Relaxed surfaces of ZnMgAs4 (F222)

Miller indices refer to the conventional cell with roughly a = 11.1 Å, b = 10.9 Å, c = 13.5 Å. A slab's termination, or an adsorbate's site, needn't be the most stable one. Unless it was free, the lattice is the bulk crystal's, which may come from another functional.

A (101) slab (36 As, 9 Mg and 9 Zn atoms), relaxed in r2SCAN:
54
Lattice="8.722 0 0 0 10.9472 0 0 0 26.8437" pbc="T T F"
As 7.489 1.194 7.156
As 5.174 1.225 7.452
As 8.2 9.944 7.775
As 4.452 9.994 7.836
Zn 6.266 8.518 8.317
As 5.817 4.581 8.393
Mg 1.941 10.277 8.376
As 0.451 6.64 8.56
Mg 7.73 2.96 9.184
As 1.275 4.476 9.309
Zn 3.705 4.904 9.466
As 6.88 6.516 9.463
As 2.092 1.177 10.239
As 7.807 9.871 10.285
Zn 0.936 8.092 10.518
Mg 5.269 10.739 10.504
As 2.823 9.869 10.988
As 8.531 1.12 11.098
As 3.785 6.527 11.436
As 0.729 4.399 11.714
Mg 7.001 5.522 11.929
Zn 2.631 2.772 12.108
As 4.614 4.346 12.215
As 1.546 6.583 12.435
As 5.475 1.127 12.901
As 2.243 9.915 13.349
Zn 0 0.127 13.422
Mg 4.361 8.211 13.422
As 6.479 9.915 13.495
As 3.247 1.127 13.943
As 7.176 6.583 14.409
As 4.108 4.346 14.629
Zn 6.091 2.772 14.736
Mg 1.721 5.522 14.914
As 7.993 4.399 15.13
As 4.937 6.527 15.408
As 0.191 1.12 15.746
As 5.899 9.869 15.855
Zn 7.786 8.092 16.326
Mg 3.453 10.739 16.34
As 6.63 1.177 16.605
As 0.915 9.871 16.559
Zn 5.017 4.904 17.377
As 1.842 6.516 17.381
As 7.447 4.476 17.534
Mg 0.992 2.96 17.66
As 8.271 6.64 18.284
As 2.905 4.581 18.451
Zn 2.456 8.518 18.526
Mg 6.781 10.277 18.468
As 4.27 9.994 19.008
As 0.522 9.944 19.068
As 3.548 1.225 19.392
As 1.233 1.194 19.688

A (010) slab (48 As, 12 Mg and 12 Zn atoms), relaxed in r2SCAN:
72
Lattice="11.0783 0 0 0 13.4746 0 0 0 25.2672" pbc="T T F"
Mg 7.585 9.701 8.109
Zn 9.037 1.595 8.27
Zn 2.162 11.95 8.393
As 9.298 4.087 8.593
As 7.091 2.913 8.669
As 7.275 7.118 8.652
As 9.522 8.185 8.721
As 1.813 9.449 8.66
As 3.727 6.319 8.818
As 4.056 10.521 8.771
As 7.162 12.086 8.762
As 9.477 12.811 8.784
As 1.743 0.73 8.927
As 3.928 1.756 8.874
As 1.665 5.039 8.888
Zn 5.44 0.129 9.935
Mg 5.348 4.574 9.875
Zn 0.109 6.653 9.881
Mg 11.062 2.464 10.065
Mg 5.582 8.753 10.205
Mg 0.123 11.095 10.204
As 7.176 1.692 10.849
As 9.445 5.075 10.875
As 7.227 6.194 10.942
As 1.526 8.507 10.946
As 9.335 9.41 10.87
As 7.246 10.77 10.882
As 4.015 11.788 10.941
As 9.39 0.541 10.977
As 3.851 2.749 11.114
As 1.739 4.036 11.121
As 3.67 7.253 11.062
As 1.816 12.968 11.099
Zn 8.215 7.863 12.535
Mg 8.251 3.384 12.599
Zn 8.332 12.367 12.551
Zn 2.864 1.126 12.732
Zn 2.746 5.63 12.716
Mg 2.827 10.121 12.668
As 9.339 10.773 14.146
As 7.408 0.516 14.206
As 9.262 6.23 14.168
As 7.227 9.487 14.154
As 9.553 1.77 14.322
As 7.063 5.051 14.326
As 1.689 7.278 14.29
As 3.852 12.931 14.325
As 1.744 2.673 14.397
As 3.832 4.032 14.385
As 3.903 8.429 14.418
As 1.633 11.812 14.393
Mg 5.496 2.016 15.062
Mg 10.955 4.358 15.064
Mg 0.016 9.202 15.203
Zn 5.638 6.866 15.333
Mg 5.731 11.311 15.392
Zn 10.969 13.39 15.387
As 9.335 7.467 16.34
As 7.151 8.493 16.394
As 9.413 11.777 16.379
As 7.351 13.057 16.449
As 1.557 1.448 16.546
As 7.022 3.783 16.497
As 3.916 5.348 16.505
As 1.602 6.074 16.483
As 3.803 0.381 16.615
As 9.265 2.712 16.608
As 3.987 9.651 16.598
As 1.78 10.824 16.674
Zn 8.916 5.213 16.874
Zn 2.041 8.332 16.997
Mg 3.494 2.963 17.158

A (313) slab (48 As, 12 Mg and 12 Zn atoms), relaxed in r2SCAN with the first 36 atoms held:
72
Lattice="8.722 0 0 -3.5178 16.9691 0 0 0 24.0945" pbc="T T F"
As 0.237 12.171 9.92
As 5.507 0.988 10.011
As 7.216 6.623 10.042
Zn 0 0 10.719
Mg 1.738 5.657 10.722
Mg 3.466 11.312 10.717
As 4.154 4.503 10.795
As 5.908 10.179 10.759
As -2.012 12.488 10.839
As -1.22 15.917 10.775
As 3.215 1.208 10.856
As 4.967 6.795 10.998
As -0.704 4.648 11.238
As 1.05 10.269 11.216
As 2.906 16.024 11.184
Zn 6.09 3.007 11.405
Zn -0.886 8.665 11.414
Mg 0.843 14.321 11.41
As 0.237 1.577 12.681
As 1.989 7.364 12.771
As 3.698 12.999 12.802
Mg 3.466 0.719 13.477
As 7.502 5.324 13.535
Zn 5.204 6.376 13.48
Mg -1.78 12.033 13.482
As 2.39 16.555 13.519
As 6.71 1.894 13.6
As -0.302 7.584 13.616
As 0.636 10.879 13.555
As 1.449 13.171 13.758
As 2.906 5.43 13.944
As 4.501 11.023 13.998
As -2.468 16.645 13.977
Mg 0.843 3.727 14.17
Zn 2.572 9.382 14.165
Zn 4.318 15.041 14.174
As 3.843 5.844 7.129
As 2.037 0.31 7.202
As 5.579 11.677 7.197
As 1.521 6.024 7.587
As 3.242 11.826 7.693
As 8.497 0.523 7.996
As 2.443 9.717 8.251
As 6.396 9.696 8.347
As 4.526 3.904 8.376
As 0.866 3.968 8.404
As -0.765 15.298 8.4
As 4.281 15.303 8.449
Zn 0.054 10.194 8.473
Mg 1.755 15.89 8.453
Zn 2.647 2.234 8.623
Mg 7.041 4.422 8.575
Mg 4.413 7.92 8.64
Zn -2.623 13.611 8.641
As 5.436 7.876 15.539
As -1.592 13.686 15.644
As 3.668 2.353 15.706
Mg 6.788 0.416 16.038
Mg -0.208 6.28 16.057
Zn 1.531 12.015 16.075
As 0.648 0.425 16.324
As 2.411 6.052 16.284
As 3.978 11.777 16.314
Zn 4.549 4.568 16.419
As 3.17 8.351 16.362
Mg 6.221 10.266 16.392
As 4.811 14.057 16.431
Zn -0.804 15.91 16.382
As 1.385 2.698 16.544
As 4.437 0.462 17.068
As 6.183 6.169 17.142
As -0.629 11.948 17.116

A (100) slab (48 As, 12 Mg and 12 Zn atoms), relaxed in r2SCAN:
72
Lattice="10.9472 0 0 0 13.4746 0 0 0 25.3983" pbc="T T F"
Mg 10.068 8.528 8.203
Mg 4.889 10.926 8.23
Zn 0.874 0.438 8.423
As 4.507 8.305 8.64
As 6.44 5.186 8.726
As 6.763 9.301 8.735
As 9.86 1.774 8.773
As 1.099 2.954 8.816
As 4.374 3.942 8.829
As 1.122 7.054 8.843
As 9.847 10.947 8.827
As 6.647 0.716 8.863
As 9.846 5.956 8.867
As 1.214 11.629 8.907
As 4.412 13.29 8.88
Mg 8.054 3.458 9.834
Zn 2.854 5.532 9.924
Zn 8.138 12.512 9.915
Zn 2.734 1.31 10.103
Zn 8.232 7.669 10.086
Mg 2.89 9.874 10.311
As 6.685 10.695 10.843
As 9.88 0.554 10.949
As 6.488 6.215 10.937
As 4.307 7.388 10.934
As 9.789 9.526 10.913
As 4.387 2.849 11.033
As 0.961 8.261 10.995
As 4.519 11.885 10.969
As 6.546 1.664 11.127
As 1.151 3.975 11.079
As 9.869 5.018 11.15
As 1.177 12.948 11.07
Mg 10.819 2.292 12.741
Mg 5.564 4.491 12.714
Zn 10.827 6.718 12.703
Mg 5.602 9.03 12.657
Mg 10.857 11.228 12.685
Zn 5.594 13.455 12.695
As 6.552 11.755 14.248
As 4.297 6.211 14.329
As 9.875 8.402 14.272
As 4.323 10.712 14.32
As 4.513 1.523 14.404
As 0.955 5.147 14.429
As 6.541 7.291 14.449
As 1.086 9.586 14.366
As 1.166 0.65 14.464
As 6.632 2.789 14.485
As 9.933 12.953 14.461
As 9.736 3.957 14.555
Mg 2.584 3.137 15.087
Zn 8.189 0.931 15.312
Zn 2.74 8.047 15.295
Zn 8.283 5.774 15.483
Zn 2.62 12.269 15.475
Mg 8.367 10.195 15.564
As 4.26 4.891 16.491
As 1.061 6.552 16.519
As 9.774 7.454 16.535
As 6.575 12.693 16.531
As 4.352 0.317 16.555
As 6.574 4.21 16.571
As 6.561 8.511 16.625
As 4.374 9.691 16.582
As 1.1 10.679 16.57
As 9.658 2.564 16.664
As 9.981 11.923 16.672
As 0.967 1.568 16.758
Zn 4.599 7.175 16.975
Mg 6.352 1.79 17.196
Mg 0.585 4.189 17.168

A (133) slab (48 As, 12 Mg and 12 Zn atoms), relaxed in r2SCAN with the first 36 atoms held:
72
Lattice="8.6805 0 0 3.4514 17.1519 0 0 0 24.0426" pbc="T T F"
Mg 5.198 0.701 9.909
Zn 3.451 6.419 9.906
Mg 10.386 12.137 9.904
As 3.157 2.444 10.115
As 10.208 8.049 10.082
As 8.33 13.84 10.125
As 6.31 4.554 10.318
As 4.552 10.231 10.333
As 7.253 2.301 10.532
As 5.376 7.933 10.535
As 11.509 16.034 10.47
Zn 0.849 3.386 10.588
Mg 7.792 9.102 10.592
As 3.746 13.765 10.56
Zn 6.054 14.818 10.597
As 4.074 4.392 11.283
As 2.35 9.968 11.362
As 9.273 15.713 11.395
Mg 6.934 5.718 12.648
Zn 0 0 12.65
Mg 5.198 11.434 12.653
As 6.756 1.63 12.826
As 4.879 7.421 12.869
As 3.157 13.177 12.859
As 1.101 3.813 13.077
As 6.31 15.287 13.062
As 8.058 9.616 13.214
As 1.924 1.514 13.279
Mg 4.34 2.683 13.336
As 8.975 7.346 13.304
Zn 2.603 8.399 13.341
As 7.253 13.034 13.276
Zn 9.529 14.119 13.332
As 4.074 15.125 14.027
As 7.579 3.549 14.106
As 5.822 9.295 14.139
As 8.321 3.295 6.945
As 5.041 14.567 6.939
As 6.629 8.96 7.056
As 9.888 11.072 7.517
Zn 6.723 13.02 7.647
As 8.022 16.763 7.595
As 2.876 5.367 7.701
Mg 8.516 7.261 7.702
As 2.027 8.804 7.742
Mg 1.44 1.598 7.795
As 3.733 3.086 7.791
As 8.82 14.487 7.795
Zn 6.182 3.376 8.023
Zn 4.439 9.072 8.03
Mg 11.42 14.685 8.048
As 7.603 10.789 8.346
As 5.797 16.315 8.495
As 9.3 4.898 8.553
Mg 1.775 5.125 15.399
Zn 8.63 10.693 15.441
Mg 6.896 16.394 15.414
Zn 7.738 1.557 15.566
Zn 6.021 7.298 15.607
As 6.752 12.384 15.639
As 10.373 12.49 15.592
Mg 4.236 13.02 15.583
As 1.428 1.01 15.686
As 8.419 6.835 15.677
As 5.356 1.081 15.804
As 2.847 8.964 15.939
As 3.74 6.783 16.186
As 9.691 14.567 16.36
As 4.551 3.142 16.497
As 9.294 8.801 16.843
As 2.221 2.971 16.859
As 7.396 14.312 16.943

A (011) slab (36 As, 9 Mg and 9 Zn atoms), relaxed in r2SCAN with the first 18 atoms held:
54
Lattice="8.6805 0 0 0 11.0783 0 0 0 26.736" pbc="T T F"
As 6.33 9.338 11.408
As 3.305 7.162 11.706
Zn 5.229 5.539 11.94
Mg 0.889 8.309 11.94
As 7.153 7.162 12.173
As 4.128 9.338 12.471
As 8.088 3.835 12.8
As 4.934 1.74 13.126
Mg 6.975 0 13.358
Zn 2.626 2.77 13.351
As 0.35 1.705 13.566
As 5.852 3.916 13.775
As 1.155 9.456 14.352
As 6.656 7.244 14.561
Mg 0.032 5.539 14.769
Zn 4.38 8.309 14.776
As 2.072 7.279 15.001
As 7.6 9.374 15.328
As 7.576 3.778 7.12
As 1.231 3.925 7.096
As 6.906 1.599 7.39
As 1.972 1.751 7.785
Mg 4.511 2.268 8.08
Zn 0.02 0.247 8.237
As 8.314 7.406 8.378
As 2.937 9.385 8.403
Mg 1.494 5.71 9.117
As 3.767 7.26 9.271
Zn 6.191 7.686 9.413
As 0.705 9.348 9.434
As 4.649 3.976 10.083
As 1.564 1.757 10.246
Mg 3.462 10.903 10.468
As 5.507 1.739 10.753
Zn 7.896 2.304 10.785
As 2.406 3.911 11.058
As 2.871 3.86 15.668
As 8.507 1.619 15.93
Mg 6.102 2.684 16.27
Zn 1.745 10.957 16.291
As 3.597 1.668 16.511
As 0.645 3.848 16.669
As 4.569 9.262 17.097
Zn 7.736 7.755 17.281
As 1.482 7.283 17.401
Mg 3.724 5.76 17.544
As 2.355 9.443 18.143
As 5.621 7.413 18.337
Mg 5.148 0.236 18.504
Zn 0.72 2.33 18.599
As 3.065 1.806 18.964
As 7.035 1.949 19.028
As 6.167 4.109 19.269
As 3.841 4.007 19.584
